Relaxed structures from a DFT study of Mg on Al's site in Al7BN8 (Cm)

They can include metastable forms and reference structures, such as a clean host or a free molecule. Learned potentials proposed many of the starting structures, and made any amorphous part.

A periodic cell (Al41B6MgN48, charge +3), relaxed in r2SCAN:
96
Lattice="9.7657 0 0.0055 4.8829 -9.1373 0.0027 -0.0177 0 -10.5579" pbc="T T T"
Al 4.833 -3.058 -10.545
N 7.997 -3.053 -10.548
Al 9.869 -3.019 -10.52
N 3.114 -0.008 -10.514
Al 12.081 -7.668 -9.976
N 10.228 -7.575 -9.714
Al 8.094 -7.533 -9.734
Al 7.35 -4.541 -9.652
Al 7.322 -1.601 -9.662
Al 2.457 -4.59 -9.614
N 5.449 -4.591 -9.614
N 10.363 -4.563 -9.616
N 5.458 -1.572 -9.621
Al 2.47 -1.469 -9.595
N 10.347 -1.437 -9.6
N 4.562 -7.936 -8.985
N 13.167 -8.056 -8.445
N 8.016 -7.286 -7.964
Al 9.794 -4.52 -7.865
Al 9.861 -7.515 -7.826
Al 4.967 -4.592 -7.811
N 7.912 -4.296 -7.816
N 7.915 -1.65 -7.835
Al 9.811 -1.585 -7.824
Al 4.99 -1.491 -7.834
Mg 6.038 -7.769 -7.679
N 3.021 -4.713 -7.738
N 3.078 -1.442 -7.718
N 10.487 -9.05 -7.044
N 10.652 -6.014 -6.979
N 10.433 -3.083 -6.977
N 5.7 -3.019 -7.009
B 7.327 -3.025 -7.002
Al 7.449 -0.06 -7.009
N 5.613 -6.015 -6.938
Al 7.433 -5.849 -6.943
Al 2.495 -3.064 -6.93
N 0.964 -0.334 -6.795
B 12.102 -5.666 -6.745
B 2.395 -0.54 -6.655
N 12.731 -6.028 -5.406
N 7.864 -3.032 -5.415
N 12.904 -9.106 -5.289
Al 4.899 -6.08 -5.287
Al 9.762 -3.034 -5.256
N 3.034 -0.079 -5.346
Al 4.929 -0.001 -5.291
N 8.036 -6.067 -5.233
Al 9.884 -6.067 -5.205
N 3.133 -3.038 -5.219
Al 5.016 -3.045 -5.247
Al 0.113 -0.026 -5.18
N 5.499 -7.588 -4.361
Al 7.381 -7.58 -4.375
N 10.374 -7.632 -4.379
Al 12.241 -7.629 -4.386
Al 7.363 -4.579 -4.352
N 5.507 -1.496 -4.371
Al 7.377 -1.492 -4.392
N 5.486 -4.589 -4.333
Al 2.494 -4.487 -4.295
N 10.392 -4.523 -4.341
Al 2.484 -1.593 -4.263
N 10.373 -1.562 -4.279
N 12.791 -7.72 -2.562
Al 4.936 -7.614 -2.592
Al 9.815 -7.602 -2.609
Al 4.957 -4.541 -2.569
Al 9.815 -4.545 -2.59
Al 4.935 -1.552 -2.602
N 7.901 -1.404 -2.562
N 7.903 -7.489 -2.519
N 7.901 -4.686 -2.53
N 3.045 -4.406 -2.485
N 3.021 -1.651 -2.454
Al 9.815 -1.512 -2.539
N 10.427 -6.076 -1.778
Al 12.253 -6.063 -1.778
B 7.288 -0.077 -1.808
N 5.666 -0.008 -1.799
N 5.507 -9.102 -1.659
Al 7.353 -9.12 -1.677
N 5.686 -6.106 -1.7
B 7.351 -6.074 -1.741
B 2.439 -3.025 -1.679
N 5.528 -3.038 -1.691
Al 7.366 -3.045 -1.715
N 10.576 -3.036 -1.698
N 7.742 -0.091 -0.274
N 7.888 -6.034 -0.208
Al 9.812 -5.954 -0.094
N 2.959 -3.038 -0.057
Al 5.02 -0.102 -0.055
N 12.809 -6.092 0.001
Al 4.878 -5.999 -0.038
Al 9.592 -0.089 -0.041

A periodic cell (Al41B6MgN48, charge +3, atomic moments summing to 1.3 μB), relaxed in r2SCAN:
96
Lattice="9.7657 0 0.0055 4.8829 -9.1373 0.0027 -0.0177 0 -10.5579" pbc="T T T"
Al 4.836 -3.062 -10.543
N 8.001 -3.06 -10.546
Al 9.875 -3.04 -10.52
N 3.118 -0.015 -10.511
Al 12.086 -7.651 -9.977
N 10.24 -7.579 -9.703
Al 8.09 -7.541 -9.732
Al 7.316 -1.619 -9.655
Al 2.458 -4.588 -9.611
N 5.452 -4.581 -9.6
N 10.365 -4.576 -9.61
Al 7.351 -4.544 -9.644
N 5.456 -1.576 -9.615
Al 2.474 -1.483 -9.596
N 10.358 -1.482 -9.594
N 4.552 -7.843 -9.204
N 13.271 -7.963 -8.43
N 7.998 -7.304 -7.962
Al 9.795 -4.52 -7.858
Al 9.853 -7.514 -7.819
Al 4.967 -4.586 -7.799
N 7.915 -4.311 -7.809
N 7.914 -1.673 -7.829
Al 9.813 -1.599 -7.825
Al 4.983 -1.495 -7.831
Mg 5.979 -7.729 -7.74
N 3.02 -4.707 -7.736
N 3.072 -1.438 -7.719
N 10.489 -9.05 -7.05
N 10.649 -6.015 -6.975
N 10.436 -3.082 -6.965
N 5.701 -3.015 -7.002
B 7.337 -3.022 -7.007
Al 7.446 -0.083 -7.033
N 5.607 -6.012 -6.925
Al 7.427 -5.862 -6.934
Al 2.498 -3.061 -6.925
N 0.951 -0.294 -6.839
B 12.1 -5.664 -6.743
B 2.387 -0.512 -6.68
N 12.729 -6.024 -5.403
N 7.865 -3.032 -5.407
N 3.025 -0.074 -5.359
Al 9.808 -9.136 -5.29
N 12.907 -9.098 -5.314
Al 4.899 -6.077 -5.276
N 8.037 -6.068 -5.226
Al 9.884 -6.065 -5.201
N 3.136 -3.035 -5.216
Al 5.02 -3.045 -5.241
Al 9.76 -3.035 -5.249
Al 0.119 -0.015 -5.199
Al 7.376 -7.579 -4.373
N 10.373 -7.632 -4.378
Al 12.242 -7.629 -4.391
N 5.506 -1.49 -4.37
Al 7.378 -1.486 -4.396
N 5.493 -7.589 -4.349
N 5.485 -4.588 -4.321
Al 7.362 -4.578 -4.347
Al 2.496 -4.484 -4.295
N 10.393 -4.521 -4.335
Al 2.484 -1.587 -4.27
N 10.372 -1.551 -4.289
N 12.787 -7.729 -2.559
Al 4.933 -7.622 -2.576
Al 9.812 -7.606 -2.608
Al 4.958 -4.548 -2.555
Al 9.812 -4.55 -2.587
Al 4.934 -1.553 -2.6
N 7.901 -1.398 -2.56
N 7.898 -7.494 -2.516
N 7.898 -4.692 -2.523
N 3.045 -4.409 -2.486
N 3.018 -1.651 -2.458
Al 9.817 -1.513 -2.543
N 10.425 -6.081 -1.776
Al 12.252 -6.064 -1.782
B 7.285 -0.075 -1.801
N 5.665 -0.01 -1.793
Al 7.352 -9.125 -1.673
N 5.681 -6.115 -1.674
B 7.347 -6.08 -1.732
B 2.441 -3.033 -1.683
N 5.53 -3.039 -1.689
Al 7.367 -3.046 -1.713
N 10.577 -3.04 -1.702
N 5.504 -9.111 -1.64
N 7.74 -0.09 -0.251
N 7.891 -6.04 -0.2
Al 9.814 -5.962 -0.091
N 2.964 -3.043 -0.06
N 12.807 -6.083 -0.008
Al 4.883 -6.004 0.003
Al 9.597 -0.15 -0.022
Al 5.025 -0.106 -0.049

A periodic cell (Al41B6MgN48, atomic moments summing to 0.7 μB), relaxed in r2SCAN:
96
Lattice="9.7657 0 0.0055 4.8829 -9.1373 0.0027 -0.0177 0 -10.5579" pbc="T T T"
Al 5.009 -6.086 -10.552
Al 4.874 -3.039 -10.552
N 12.893 -6.074 -10.536
N 8.018 -3.048 -10.532
Al 9.894 -3.048 -10.529
N 3.136 -0.001 -10.537
Al 5.007 -0.003 -10.54
N 5.494 -7.642 -9.747
Al 7.349 -7.647 -9.658
Al 12.248 -7.57 -9.691
N 10.365 -7.588 -9.63
Al 2.491 -4.589 -9.647
N 10.375 -4.6 -9.633
N 5.486 -4.538 -9.637
Al 7.367 -4.536 -9.646
Al 7.379 -1.558 -9.647
Al 2.492 -1.487 -9.644
N 5.499 -1.542 -9.635
N 10.375 -1.501 -9.63
Al 9.796 -7.624 -7.858
Al 4.956 -4.56 -7.852
Al 9.827 -4.558 -7.863
Al 4.96 -1.509 -7.861
N 7.884 -7.736 -7.803
Mg 5.023 -7.639 -7.843
N 12.613 -7.435 -7.78
N 3.03 -4.689 -7.801
N 7.915 -4.438 -7.801
N 7.926 -1.64 -7.802
Al 9.85 -1.553 -7.844
N 3.054 -1.412 -7.802
N 10.419 -9.122 -6.993
Al 7.363 -6.086 -6.974
N 10.562 -6.094 -7.01
B 12.211 -6.055 -6.979
N 10.426 -3.074 -6.988
Al 2.5 -3.046 -6.978
N 5.712 -3.02 -7.014
B 7.335 -3.045 -6.991
B 2.438 -0.05 -6.97
Al 7.378 -0.028 -6.952
N 5.542 -5.996 -6.935
N 0.872 -0.127 -6.946
N 12.742 -6.084 -5.386
N 7.868 -3.046 -5.4
N 3.001 -0.008 -5.382
Al 9.772 -9.136 -5.262
Al 4.885 -6.076 -5.257
N 8.025 -6.092 -5.251
Al 9.768 -3.05 -5.273
N 3.144 -3.046 -5.255
Al 5.022 -3.041 -5.255
N 12.914 -9.134 -5.243
Al 9.897 -6.094 -5.238
Al 0.148 -0.019 -5.243
N 5.5 -7.59 -4.354
Al 7.383 -7.584 -4.365
N 10.393 -7.64 -4.35
Al 12.273 -7.642 -4.352
Al 7.378 -4.6 -4.365
Al 2.5 -4.529 -4.36
N 10.386 -4.546 -4.35
Al 2.5 -1.562 -4.359
N 5.512 -1.494 -4.354
Al 7.391 -1.494 -4.359
N 5.5 -4.576 -4.338
N 10.385 -1.568 -4.335
Al 4.97 -7.626 -2.572
Al 9.845 -7.602 -2.575
Al 9.846 -4.579 -2.574
Al 4.963 -4.545 -2.571
Al 4.966 -1.532 -2.577
Al 9.846 -1.524 -2.571
N 12.815 -7.74 -2.511
N 7.929 -7.489 -2.519
N 7.932 -4.69 -2.522
N 3.047 -4.439 -2.517
N 3.051 -1.652 -2.518
N 7.93 -1.398 -2.515
N 5.718 -6.077 -1.752
N 10.599 -9.133 -1.735
B 7.345 -6.087 -1.722
N 10.435 -6.092 -1.713
Al 12.275 -6.086 -1.704
N 10.599 -3.051 -1.726
B 2.465 -3.045 -1.716
N 5.553 -3.037 -1.707
Al 7.392 -3.046 -1.699
N 0.671 -0.013 -1.736
Al 2.509 -0.003 -1.704
B 7.346 0 -1.719
N 7.874 -6.087 -0.124
N 2.994 -3.04 -0.12
N 7.872 -0.005 -0.119
Al 9.769 -6.087 -0.001
Al 0.013 -0.006 -0.02

A periodic cell (Al41B6MgN48, charge +2, atomic moments summing to 0.7 μB), relaxed in r2SCAN:
96
Lattice="9.7657 0 0.0055 4.8829 -9.1373 0.0027 -0.0177 0 -10.5579" pbc="T T T"
Al 4.829 -6.123 -10.473
Al 4.837 -3.081 -10.534
N 7.989 -3.071 -10.548
Al 9.862 -3.037 -10.52
Al 9.598 -0.086 -10.546
N 3.127 -0.021 -10.516
Al 12.133 -7.652 -9.933
Al 8.059 -7.55 -9.722
N 10.249 -7.583 -9.699
Al 7.325 -1.613 -9.663
Al 2.442 -4.585 -9.617
N 5.434 -4.607 -9.605
Al 7.331 -4.556 -9.649
N 10.347 -4.574 -9.609
N 5.46 -1.583 -9.619
Al 2.468 -1.481 -9.602
N 10.353 -1.488 -9.604
N 4.698 -7.761 -9.316
N 13.31 -7.966 -8.486
N 7.998 -7.32 -7.949
Al 9.784 -4.515 -7.861
Mg 5.906 -7.733 -7.763
Al 9.859 -7.514 -7.829
Al 4.965 -4.592 -7.803
N 7.904 -4.32 -7.808
N 7.914 -1.671 -7.829
Al 9.813 -1.588 -7.836
Al 5.003 -1.485 -7.834
N 3.014 -4.701 -7.734
N 3.081 -1.429 -7.72
N 10.523 -9.039 -7.057
Al 7.517 -0.018 -7.084
N 10.644 -6.007 -6.973
N 10.433 -3.077 -6.969
N 5.699 -3.015 -7
B 7.334 -3.019 -7.013
N 5.604 -6.005 -6.907
Al 7.421 -5.88 -6.935
Al 2.497 -3.051 -6.93
N 0.954 -0.298 -6.826
B 12.096 -5.657 -6.744
B 2.39 -0.499 -6.684
N 12.725 -6.02 -5.401
N 7.863 -3.033 -5.408
N 3.035 -0.071 -5.359
Al 9.825 -9.132 -5.303
N 12.911 -9.093 -5.321
Al 4.897 -6.075 -5.266
Al 9.758 -3.031 -5.252
N 8.035 -6.067 -5.221
Al 9.882 -6.065 -5.201
N 3.133 -3.034 -5.218
Al 5.018 -3.046 -5.239
Al 0.12 -0.014 -5.191
Al 7.378 -7.58 -4.371
N 10.376 -7.631 -4.378
Al 12.246 -7.63 -4.389
N 5.508 -1.489 -4.374
Al 7.38 -1.479 -4.409
N 5.495 -7.587 -4.34
N 5.479 -4.586 -4.307
Al 7.356 -4.578 -4.344
Al 2.493 -4.482 -4.291
N 10.388 -4.519 -4.336
Al 2.486 -1.583 -4.273
N 10.373 -1.552 -4.284
N 12.789 -7.723 -2.561
Al 4.937 -7.623 -2.56
Al 9.808 -7.611 -2.607
Al 9.801 -4.552 -2.585
Al 4.935 -1.557 -2.6
N 7.898 -1.404 -2.567
N 7.894 -7.5 -2.517
N 7.888 -4.692 -2.521
Al 4.956 -4.566 -2.53
N 3.04 -4.41 -2.486
N 3.019 -1.654 -2.462
Al 9.815 -1.51 -2.534
N 10.411 -6.083 -1.784
Al 12.24 -6.065 -1.773
B 7.287 -0.08 -1.791
N 5.665 -0.014 -1.797
Al 7.35 -9.13 -1.671
B 7.329 -6.087 -1.714
B 2.438 -3.037 -1.681
N 5.524 -3.041 -1.686
Al 7.36 -3.047 -1.714
N 10.572 -3.045 -1.702
N 5.504 -9.12 -1.639
N 5.667 -6.124 -1.642
N 7.74 -0.102 -0.258
N 7.894 -6.048 -0.196
Al 9.824 -5.981 -0.084
N 2.963 -3.041 -0.063
N 12.759 -6.056 -0.015
Al 5.04 -0.098 -0.043

A periodic cell (Al41B6MgN48, charge -1), relaxed in r2SCAN:
96
Lattice="9.7657 0 0.0055 4.8829 -9.1373 0.0027 -0.0177 0 -10.5579" pbc="T T T"
Al 4.998 -6.105 -10.539
Al 9.754 -6.085 -10.544
N 12.892 -6.091 -10.539
Al 4.871 -3.057 -10.547
N 8.009 -3.051 -10.541
Al 9.881 -3.036 -10.536
N 3.017 -0.002 -10.531
Mg 5.027 -0.003 -10.543
Al 2.481 -4.605 -9.653
Al 7.364 -4.538 -9.65
Al 7.363 -7.654 -9.645
N 5.471 -7.64 -9.63
Al 12.235 -7.575 -9.638
N 10.395 -7.485 -9.575
N 5.487 -4.573 -9.64
N 10.37 -4.569 -9.639
N 5.512 -1.657 -9.577
Al 7.352 -1.567 -9.641
Al 2.48 -1.487 -9.648
N 10.354 -1.502 -9.627
Al 4.947 -7.603 -7.857
Al 9.837 -7.618 -7.852
Al 4.954 -4.583 -7.864
Al 9.837 -4.559 -7.863
Al 4.954 -1.525 -7.855
Al 9.83 -1.54 -7.853
N 7.911 -7.743 -7.788
N 12.802 -7.489 -7.783
N 3.034 -4.696 -7.803
N 7.917 -4.447 -7.801
N 7.919 -1.655 -7.787
N 3.028 -1.399 -7.791
N 5.538 -6.093 -6.992
Al 7.378 -6.095 -6.983
N 10.585 -6.078 -6.993
B 12.211 -6.092 -6.99
N 5.702 -3.065 -6.996
B 7.329 -3.05 -6.994
N 10.421 -3.05 -6.989
Al 2.495 -3.047 -6.985
N 0.815 -0.003 -7.016
B 2.449 -0.003 -7.001
N 5.536 -0.003 -6.992
Al 7.375 -0.003 -6.982
N 12.748 -6.091 -5.393
N 7.865 -3.052 -5.397
N 2.979 -0.003 -5.398
Al 4.879 -6.095 -5.278
N 8.011 -6.089 -5.255
Al 9.888 -6.083 -5.253
N 3.128 -3.054 -5.257
Al 5.005 -3.06 -5.255
Al 9.762 -3.047 -5.275
Al 0.126 -0.003 -5.261
Al 4.88 -0.003 -5.279
N 8.013 -0.003 -5.252
N 5.504 -7.592 -4.366
Al 7.384 -7.585 -4.364
N 10.373 -7.629 -4.373
Al 12.253 -7.646 -4.364
N 5.495 -4.602 -4.351
Al 7.375 -4.602 -4.361
Al 2.492 -4.54 -4.364
Al 2.502 -1.558 -4.366
N 10.387 -1.551 -4.363
N 5.491 -1.514 -4.376
Al 7.371 -1.498 -4.367
N 10.377 -4.54 -4.348
Al 4.963 -7.626 -2.589
Al 9.853 -7.612 -2.582
Al 4.959 -4.561 -2.573
Al 9.841 -4.581 -2.57
Al 4.971 -1.53 -2.584
Al 9.845 -1.516 -2.586
N 12.824 -7.722 -2.534
N 7.927 -7.49 -2.522
N 7.925 -4.698 -2.521
N 3.042 -4.444 -2.524
N 3.046 -1.652 -2.525
N 7.941 -1.421 -2.538
N 5.761 -0.002 -1.864
N 5.713 -6.098 -1.739
B 7.345 -6.098 -1.717
N 10.429 -6.091 -1.713
Al 12.269 -6.095 -1.702
N 5.547 -3.051 -1.716
B 2.461 -3.044 -1.719
Al 7.387 -3.047 -1.704
N 10.597 -3.044 -1.735
N 0.649 -0.002 -1.736
Al 2.495 -0.003 -1.694
B 7.324 0.001 -1.748
N 7.867 -6.09 -0.124
N 2.985 -3.053 -0.126
N 7.856 -0.002 -0.13
Al 0.003 -0.002 -0.007

A periodic cell (Al41B6MgN48, charge +1), relaxed in r2SCAN:
96
Lattice="9.7657 0 0.0055 4.8829 -9.1373 0.0027 -0.0177 0 -10.5579" pbc="T T T"
Al 5.037 -6.094 -10.526
Al 9.788 -6.063 -10.518
N 12.934 -6.084 -10.53
Al 4.904 -3.075 -10.52
N 8.051 -3.054 -10.533
Al 9.92 -3.045 -10.524
Al 0.058 0 -10.546
Mg 5.453 0 -10.422
N 5.575 -7.658 -9.66
Al 7.484 -7.622 -9.721
Al 2.602 -1.518 -9.725
N 10.457 -1.479 -9.658
Al 12.299 -7.5 -9.571
Al 2.512 -4.598 -9.64
N 5.521 -4.576 -9.616
N 10.403 -4.562 -9.613
Al 7.395 -4.541 -9.637
Al 7.416 -1.638 -9.574
N 10.46 -7.443 -9.525
N 5.576 -1.694 -9.528
Al 5.011 -7.606 -7.863
Al 9.894 -1.531 -7.861
N 7.94 -7.756 -7.843
Al 9.863 -7.616 -7.815
N 12.859 -7.502 -7.765
N 3.056 -4.708 -7.795
Al 4.978 -4.573 -7.841
Al 9.862 -4.564 -7.838
N 7.94 -4.431 -7.793
N 7.975 -1.639 -7.768
Al 4.981 -1.522 -7.818
N 3.059 -1.384 -7.846
N 5.727 -9.136 -7.021
N 5.562 -6.091 -6.99
Al 7.4 -6.084 -7.012
N 10.605 -6.089 -6.956
B 12.226 -6.091 -6.959
Al 2.516 -3.055 -7.015
N 5.722 -3.047 -6.959
B 7.343 -3.049 -6.962
N 10.444 -3.045 -6.988
B 2.463 -0.002 -7.035
Al 7.396 -0.001 -6.962
N 5.551 0 -6.941
N 12.726 -6.107 -5.366
N 7.843 -3.033 -5.369
N 2.973 -0.001 -5.408
Al 4.854 -6.08 -5.291
N 8.022 -6.078 -5.285
N 3.139 -3.06 -5.287
Al 9.737 -3.059 -5.288
Al 0.089 0 -5.282
Al 9.894 -6.101 -5.216
Al 5.011 -3.037 -5.218
Al 4.868 0 -5.224
N 7.983 -0.001 -5.223
Al 7.317 -7.553 -4.453
Al 2.433 -1.585 -4.456
N 5.451 -7.588 -4.395
Al 7.359 -4.6 -4.374
Al 2.477 -4.539 -4.377
N 10.333 -1.549 -4.393
Al 12.234 -7.663 -4.323
N 5.479 -4.599 -4.342
N 10.362 -4.539 -4.339
Al 7.352 -1.477 -4.325
N 10.339 -7.656 -4.231
N 5.456 -1.481 -4.233
Al 5.046 -7.584 -2.599
N 7.72 -7.357 -2.611
Al 9.813 -4.599 -2.567
Al 4.931 -4.539 -2.57
N 2.834 -1.782 -2.614
Al 9.93 -1.553 -2.597
N 12.852 -7.798 -2.468
Al 9.574 -7.527 -2.52
N 7.897 -4.653 -2.532
N 3.016 -4.487 -2.534
Al 4.689 -1.611 -2.523
N 7.972 -1.343 -2.47
Al 2.503 -0.001 -1.885
B 7.278 -6.034 -1.778
B 2.394 -3.107 -1.781
N 10.415 -6.126 -1.7
Al 12.264 -6.121 -1.675
N 5.675 -6.041 -1.725
N 10.558 -3.097 -1.723
N 5.532 -3.01 -1.703
Al 7.381 -3.019 -1.678
N 0.66 0.001 -1.735
B 7.896 -0.001 -1.716
N 4.499 0 -1.496
N 3.308 -0.001 -0.23
N 7.903 -6.068 -0.146
N 3.02 -3.072 -0.149
N 7.869 -0.002 -0.147

A periodic cell (Al41B6MgN48, charge +3), relaxed in r2SCAN:
96
Lattice="9.7657 0 0.0055 4.8829 -9.1373 0.0027 -0.0177 0 -10.5579" pbc="T T T"
Al 5.024 -9.064 -10.526
N 7.776 -9.124 -10.504
Al 4.996 -6.044 -10.521
Al 9.748 -6.034 -10.5
N 12.901 -6.044 -10.524
Al 9.897 -3.032 -10.536
Mg 9.654 -8.899 -10.422
Al 7.663 -1.471 -9.704
N 5.479 -7.551 -9.585
Al 7.317 -7.59 -9.597
Al 12.3 -7.523 -9.599
Al 2.479 -4.585 -9.627
Al 7.363 -4.502 -9.623
N 10.368 -4.537 -9.617
N 5.484 -4.438 -9.645
Al 2.421 -1.509 -9.637
N 10.311 -1.494 -9.603
N 10.443 -7.44 -9.543
Al 4.926 -4.567 -7.866
N 7.912 -7.73 -7.774
Al 4.932 -7.572 -7.83
Al 9.834 -7.567 -7.823
N 12.795 -7.475 -7.753
N 3.023 -4.698 -7.789
Al 9.826 -4.529 -7.844
N 7.905 -4.413 -7.789
N 7.87 -1.63 -7.823
Al 9.824 -1.513 -7.817
N 3.029 -1.43 -7.831
Al 4.82 -1.507 -7.505
N 5.697 -9.112 -7.001
B 7.301 -9.056 -6.972
N 10.403 -9.102 -6.963
Al 12.253 -9.116 -6.97
N 5.533 -6.061 -6.995
Al 7.368 -6.066 -6.97
N 10.581 -6.055 -6.99
B 12.204 -6.092 -6.977
Al 2.466 -3.083 -6.969
N 5.695 -3.03 -7.021
B 7.332 -3.045 -7.006
N 10.403 -3.023 -6.97
N 7.842 -9.135 -5.399
N 12.717 -6.103 -5.37
N 7.836 -3.048 -5.397
Al 4.841 -6.105 -5.301
Al 9.893 -6.059 -5.276
N 3.137 -3.047 -5.253
Al 9.734 -3.045 -5.264
Al 0.094 -0.006 -5.251
Al 9.733 -9.105 -5.222
N 8.019 -6.112 -5.245
Al 5.013 -3.086 -5.229
N 7.989 -0.01 -5.242
N 5.44 -7.593 -4.35
Al 7.301 -7.588 -4.397
N 5.496 -4.638 -4.388
Al 7.372 -4.622 -4.375
Al 2.475 -4.545 -4.37
Al 2.467 -1.561 -4.386
N 5.486 -1.488 -4.352
Al 7.371 -1.497 -4.366
Al 12.263 -7.663 -4.33
N 10.374 -7.625 -4.327
N 10.359 -4.536 -4.338
N 10.354 -1.551 -4.344
Al 9.624 -7.255 -2.75
Al 4.943 -7.656 -2.563
Al 4.917 -4.693 -2.646
Al 9.858 -4.54 -2.562
Al 4.899 -1.733 -2.646
Al 9.869 -1.53 -2.565
N 12.76 -7.814 -2.452
N 7.859 -7.519 -2.523
N 7.943 -4.756 -2.528
N 3.011 -4.482 -2.529
N 3.036 -1.667 -2.525
N 7.928 -1.441 -2.491
N 5.545 -3.222 -1.85
N 5.7 -6.131 -1.719
B 7.303 -6.081 -1.682
N 10.415 -6.091 -1.673
Al 12.26 -6.119 -1.666
B 2.451 -3.068 -1.723
Al 7.383 -3.144 -1.735
N 10.61 -3.045 -1.72
N 0.654 -0.021 -1.736
Al 2.471 -0.029 -1.714
B 7.587 -0.013 -1.565
N 6.065 -0.724 -1.294
Al 4.852 -3.117 -0.183
N 5.945 -1.387 -0.153
N 12.946 -9.036 -0.084
N 7.86 -6.068 -0.105
N 2.99 -3.02 -0.13
N 8.03 -3.05 -0.013

A periodic cell (Al41B6MgN48, atomic moments summing to 0.7 μB), relaxed in r2SCAN:
96
Lattice="9.7657 0 0.0055 4.8829 -9.1373 0.0027 -0.0177 0 -10.5579" pbc="T T T"
Al 5 -6.088 -10.523
Al 9.764 -6.089 -10.537
N 12.9 -6.091 -10.531
Al 9.884 -3.05 -10.521
Al 4.88 -3.048 -10.538
N 8.018 -3.047 -10.534
Al 0.097 0 -10.531
N 2.998 -0.001 -10.521
Mg 5.02 0 -10.482
N 5.483 -7.619 -9.614
Al 7.372 -7.64 -9.635
Al 12.258 -7.561 -9.623
N 10.422 -7.485 -9.567
Al 2.489 -4.604 -9.645
N 5.496 -4.56 -9.631
N 10.378 -4.578 -9.628
Al 7.372 -4.536 -9.643
N 5.54 -1.651 -9.569
Al 7.375 -1.578 -9.626
Al 2.491 -1.499 -9.637
N 10.366 -1.518 -9.612
Al 4.959 -4.578 -7.858
Al 9.843 -4.558 -7.855
N 7.921 -7.738 -7.784
Al 4.956 -7.6 -7.842
Al 9.848 -7.616 -7.843
N 12.814 -7.496 -7.777
N 3.039 -4.702 -7.796
N 7.923 -4.439 -7.794
N 7.931 -1.645 -7.78
Al 4.967 -1.522 -7.846
Al 9.839 -1.537 -7.839
N 3.04 -1.402 -7.786
N 5.709 -9.136 -7.008
N 5.545 -6.086 -6.985
Al 7.385 -6.086 -6.979
N 10.596 -6.077 -6.992
B 12.215 -6.091 -6.986
Al 2.503 -3.054 -6.981
N 5.714 -3.059 -6.994
B 7.333 -3.049 -6.988
N 10.428 -3.05 -6.982
B 2.458 -0.002 -7.006
N 5.539 0 -6.976
Al 7.377 -0.002 -6.974
N 12.748 -6.096 -5.373
N 7.866 -3.044 -5.376
N 2.982 -0.001 -5.382
Al 4.873 -6.083 -5.279
N 8.024 -6.081 -5.254
Al 9.902 -6.078 -5.256
N 3.142 -3.057 -5.256
Al 5.02 -3.06 -5.258
Al 9.756 -3.056 -5.276
Al 0.121 0.001 -5.264
Al 4.885 0 -5.26
N 8.014 -0.001 -5.243
Al 12.261 -7.656 -4.355
N 5.484 -7.585 -4.372
Al 7.357 -7.57 -4.393
N 10.386 -7.621 -4.352
Al 7.374 -4.599 -4.357
Al 2.493 -4.541 -4.361
Al 2.472 -1.568 -4.397
N 10.365 -1.551 -4.369
N 5.503 -1.516 -4.354
Al 7.379 -1.484 -4.357
N 5.494 -4.6 -4.343
N 10.378 -4.538 -4.34
Al 5.044 -7.607 -2.582
Al 9.722 -7.517 -2.626
Al 4.952 -4.563 -2.567
Al 9.834 -4.575 -2.565
Al 4.836 -1.621 -2.628
Al 9.928 -1.529 -2.579
N 12.852 -7.791 -2.483
N 7.838 -7.426 -2.543
N 7.92 -4.667 -2.519
N 3.039 -4.474 -2.522
N 2.951 -1.714 -2.546
N 7.97 -1.35 -2.485
N 5.155 0 -1.885
N 5.565 -9.136 -1.726
N 5.702 -6.072 -1.718
B 7.324 -6.08 -1.713
N 10.428 -6.096 -1.716
Al 12.269 -6.109 -1.683
B 2.439 -3.06 -1.716
N 10.585 -3.065 -1.716
N 5.544 -3.041 -1.718
Al 7.385 -3.031 -1.685
Al 2.556 -0.001 -1.705
B 7.856 -0.001 -1.703
N 7.923 -0.001 -0.162
N 7.875 -6.086 -0.121
N 2.991 -3.054 -0.124
